Relaxed structures: TaS2

In TaS2, one Ta atom in 12 (site 2 of 2) was replaced by Na, Cd or Sn. All runs used one cell of 36 atoms, in which the atoms and the lattice relaxed.

TaS2 (P63/mmc), relaxed in BEEF-vdW (VASP):
{"group": "P6_3/mmc", "cell": {"a": 3.362, "c": 25.604}, "sites": [["S", "4f", "1/3", "2/3", 0.0602], ["S", "4f", "1/3", "2/3", 0.6891], ["Ta", "2a", 0, 0, 0], ["Ta", "2b", 0, 0, 0.25]]}

TaS2 (P63/mmc), relaxed in optB88-vdW (CP2K):
{"group": "P6_3/mmc", "cell": {"a": 3.353, "c": 23.754}, "sites": [["S", "4f", "1/3", "2/3", 0.0646], ["S", "4f", "1/3", "2/3", 0.6845], ["Ta", "2a", 0, 0, 0], ["Ta", "2b", 0, 0, 0.25]]}

Na substituting for Ta (site 2 of 2) in TaS2 (P63/mmc), 1 in 12, relaxed in r2SCAN+D3(BJ) (our DFT code):
{"group": "P-62m", "cell": {"a": 5.862, "c": 23.456}, "sites": [["Na", "1b", 0, 0, 0.5], ["S", "6i", 0, 0.3333, 0.0652], ["S", "6i", 0, 0.3343, 0.3162], ["S", "6i", 0, 0.6294, 0.4335], ["S", "6i", 0, 0.667, 0.1877], ["Ta", "1a", 0, 0, 0], ["Ta", "2c", "1/3", "2/3", 0], ["Ta", "2d", "1/3", "2/3", 0.5], ["Ta", "2e", 0, 0, 0.2523], ["Ta", "4h", "1/3", "2/3", 0.2519]]}

Na substituting for Ta (site 2 of 2) in TaS2 (P63/mmc), 1 in 12, relaxed in rVV10 (our DFT code):
{"group": "P-62m", "cell": {"a": 5.938, "c": 23.627}, "sites": [["Na", "1b", 0, 0, 0.5], ["S", "6i", 0, 0.3333, 0.0657], ["S", "6i", 0, 0.3343, 0.3161], ["S", "6i", 0, 0.6299, 0.4331], ["S", "6i", 0, 0.667, 0.1865], ["Ta", "1a", 0, 0, 0], ["Ta", "2c", "1/3", "2/3", 0], ["Ta", "2d", "1/3", "2/3", 0.5], ["Ta", "2e", 0, 0, 0.2516], ["Ta", "4h", "1/3", "2/3", 0.2512]]}

Na substituting for Ta (site 2 of 2) in TaS2 (P63/mmc), 1 in 12, relaxed in BEEF-vdW (VASP):
{"group": "P-62m", "cell": {"a": 5.906, "c": 25.08}, "sites": [["Na", "1a", 0, 0, 0], ["S", "6i", 0, 0.3331, 0.3067], ["S", "6i", 0, 0.3734, 0.063], ["S", "6i", 0, 0.666, 0.1854], ["S", "6i", 0, 0.6667, 0.4384], ["Ta", "1b", 0, 0, 0.5], ["Ta", "2c", "1/3", "2/3", 0], ["Ta", "2d", "1/3", "2/3", 0.5], ["Ta", "2e", 0, 0, 0.2458], ["Ta", "4h", "1/3", "2/3", 0.2461]]}

Na substituting for Ta (site 2 of 2) in TaS2 (P63/mmc), 1 in 12, relaxed in HSE06+D3(BJ) (our DFT code):
{"group": "P-62m", "cell": {"a": 5.77, "c": 22.583}, "sites": [["Na", "1b", 0, 0, 0.5], ["S", "6i", 0, 0.3333, 0.0677], ["S", "6i", 0, 0.3342, 0.3186], ["S", "6i", 0, 0.6333, 0.431], ["S", "6i", 0, 0.6668, 0.1839], ["Ta", "1a", 0, 0, 0], ["Ta", "2c", "1/3", "2/3", 0], ["Ta", "2d", "1/3", "2/3", 0.5], ["Ta", "2e", 0, 0, 0.2514], ["Ta", "4h", "1/3", "2/3", 0.2512]]}

Cd substituting for Ta (site 2 of 2) in TaS2 (P63/mmc), 1 in 12, relaxed in r2SCAN+D3(BJ) (our DFT code):
{"group": "P-62m", "cell": {"a": 5.846, "c": 23.816}, "sites": [["Cd", "1b", 0, 0, 0.5], ["S", "6i", 0, 0.3329, 0.3117], ["S", "6i", 0, 0.3333, 0.0643], ["S", "6i", 0, 0.6317, 0.4335], ["S", "6i", 0, 0.6664, 0.1849], ["Ta", "1a", 0, 0, 0], ["Ta", "2c", "1/3", "2/3", 0], ["Ta", "2d", "1/3", "2/3", 0.5], ["Ta", "2e", 0, 0, 0.2481], ["Ta", "4h", "1/3", "2/3", 0.2483]]}

Cd substituting for Ta (site 2 of 2) in TaS2 (P63/mmc), 1 in 12, relaxed in rVV10 (our DFT code):
{"group": "P-62m", "cell": {"a": 5.923, "c": 23.905}, "sites": [["Cd", "1a", 0, 0, 0], ["S", "6i", 0, 0.3335, 0.3156], ["S", "6i", 0, 0.3693, 0.0673], ["S", "6i", 0, 0.6667, 0.435], ["S", "6i", 0, 0.667, 0.1873], ["Ta", "1b", 0, 0, 0.5], ["Ta", "2c", "1/3", "2/3", 0], ["Ta", "2d", "1/3", "2/3", 0.5], ["Ta", "2e", 0, 0, 0.2517], ["Ta", "4h", "1/3", "2/3", 0.2515]]}

Cd substituting for Ta (site 2 of 2) in TaS2 (P63/mmc), 1 in 12, relaxed in BEEF-vdW (VASP):
{"group": "P-62m", "cell": {"a": 5.891, "c": 25.632}, "sites": [["Cd", "1a", 0, 0, 0], ["S", "6i", 0, 0.3334, 0.3114], ["S", "6i", 0, 0.3715, 0.0626], ["S", "6i", 0, 0.6667, 0.4397], ["S", "6i", 0, 0.6668, 0.1924], ["Ta", "1b", 0, 0, 0.5], ["Ta", "2c", "1/3", "2/3", 0], ["Ta", "2d", "1/3", "2/3", 0.5], ["Ta", "2e", 0, 0, 0.252], ["Ta", "4h", "1/3", "2/3", 0.2519]]}

Cd substituting for Ta (site 2 of 2) in TaS2 (P63/mmc), 1 in 12, relaxed in HSE06+D3(BJ) (our DFT code):
{"group": "P-62m", "cell": {"a": 5.759, "c": 22.872}, "sites": [["Cd", "1a", 0, 0, 0], ["S", "6i", 0, 0.3337, 0.3187], ["S", "6i", 0, 0.367, 0.0693], ["S", "6i", 0, 0.6667, 0.433], ["S", "6i", 0, 0.6674, 0.1856], ["Ta", "1b", 0, 0, 0.5], ["Ta", "2c", "1/3", "2/3", 0], ["Ta", "2d", "1/3", "2/3", 0.5], ["Ta", "2e", 0, 0, 0.2525], ["Ta", "4h", "1/3", "2/3", 0.252]]}

Cd substituting for Ta (site 2 of 2) in TaS2 (P63/mmc), 1 in 12, relaxed in optB88-vdW (CP2K):
{"group": "P-62m", "cell": {"a": 5.872, "c": 23.776}, "sites": [["Cd", "1a", 0, 0, 0], ["S", "6i", 0, 0.3336, 0.3154], ["S", "6i", 0, 0.3714, 0.0675], ["S", "6i", 0, 0.6667, 0.4351], ["S", "6i", 0, 0.667, 0.1876], ["Ta", "1b", 0, 0, 0.5], ["Ta", "2c", "1/3", "2/3", 0], ["Ta", "2d", "1/3", "2/3", 0.5], ["Ta", "2e", 0, 0, 0.2517], ["Ta", "4h", "1/3", "2/3", 0.2515]]}

Sn substituting for Ta (site 2 of 2) in TaS2 (P63/mmc), 1 in 12, relaxed in r2SCAN+D3(BJ) (our DFT code):
{"group": "P-62m", "cell": {"a": 5.831, "c": 23.869}, "sites": [["S", "6i", 0, 0.3333, 0.3155], ["S", "6i", 0, 0.3561, 0.0665], ["S", "6i", 0, 0.6667, 0.4357], ["S", "6i", 0, 0.6669, 0.1886], ["Sn", "1a", 0, 0, 0], ["Ta", "1b", 0, 0, 0.5], ["Ta", "2c", "1/3", "2/3", 0], ["Ta", "2d", "1/3", "2/3", 0.5], ["Ta", "2e", 0, 0, 0.2522], ["Ta", "4h", "1/3", "2/3", 0.2521]]}

Sn substituting for Ta (site 2 of 2) in TaS2 (P63/mmc), 1 in 12, relaxed in rVV10 (our DFT code):
{"group": "P-62m", "cell": {"a": 5.926, "c": 23.913}, "sites": [["S", "6i", 0, 0.3329, 0.3124], ["S", "6i", 0, "1/3", 0.065], ["S", "6i", 0, 0.6342, 0.4323], ["S", "6i", 0, 0.6666, 0.1843], ["Sn", "1b", 0, 0, 0.5], ["Ta", "1a", 0, 0, 0], ["Ta", "2c", "1/3", "2/3", 0], ["Ta", "2d", "1/3", "2/3", 0.5], ["Ta", "2e", 0, 0, 0.2482], ["Ta", "4h", "1/3", "2/3", 0.2484]]}

Sn substituting for Ta (site 2 of 2) in TaS2 (P63/mmc), 1 in 12, relaxed in BEEF-vdW (VASP):
{"group": "P-62m", "cell": {"a": 5.878, "c": 25.717}, "sites": [["S", "6i", 0, 0.3334, 0.312], ["S", "6i", 0, 0.3615, 0.0625], ["S", "6i", 0, 0.6667, 0.4398], ["S", "6i", 0, 0.6668, 0.1931], ["Sn", "1a", 0, 0, 0], ["Ta", "1b", 0, 0, 0.5], ["Ta", "2c", "1/3", "2/3", 0], ["Ta", "2d", "1/3", "2/3", 0.5], ["Ta", "2e", 0, 0, 0.2526], ["Ta", "4h", "1/3", "2/3", 0.2525]]}

Sn substituting for Ta (site 2 of 2) in TaS2 (P63/mmc), 1 in 12, relaxed in HSE06+D3(BJ) (our DFT code):
{"group": "P-62m", "cell": {"a": 5.74, "c": 22.881}, "sites": [["S", "6i", 0, 0.3332, 0.3186], ["S", "6i", 0, 0.3541, 0.0693], ["S", "6i", 0, 0.6667, 0.4329], ["S", "6i", 0, 0.6669, 0.1852], ["Sn", "1a", 0, 0, 0], ["Ta", "1b", 0, 0, 0.5], ["Ta", "2c", "1/3", "2/3", 0], ["Ta", "2d", "1/3", "2/3", 0.5], ["Ta", "2e", 0, 0, 0.252], ["Ta", "4h", "1/3", "2/3", 0.252]]}

Sn substituting for Ta (site 2 of 2) in TaS2 (P63/mmc), 1 in 12, relaxed in optB88-vdW (CP2K):
{"group": "P-62m", "cell": {"a": 5.875, "c": 23.802}, "sites": [["S", "6i", 0, 0.3335, 0.3158], ["S", "6i", 0, 0.3684, 0.0678], ["S", "6i", 0, 0.6667, 0.4352], ["S", "6i", 0, 0.6671, 0.1881], ["Sn", "1a", 0, 0, 0], ["Ta", "1b", 0, 0, 0.5], ["Ta", "2c", "1/3", "2/3", 0], ["Ta", "2d", "1/3", "2/3", 0.5], ["Ta", "2e", 0, 0, 0.2521], ["Ta", "4h", "1/3", "2/3", 0.2519]]}
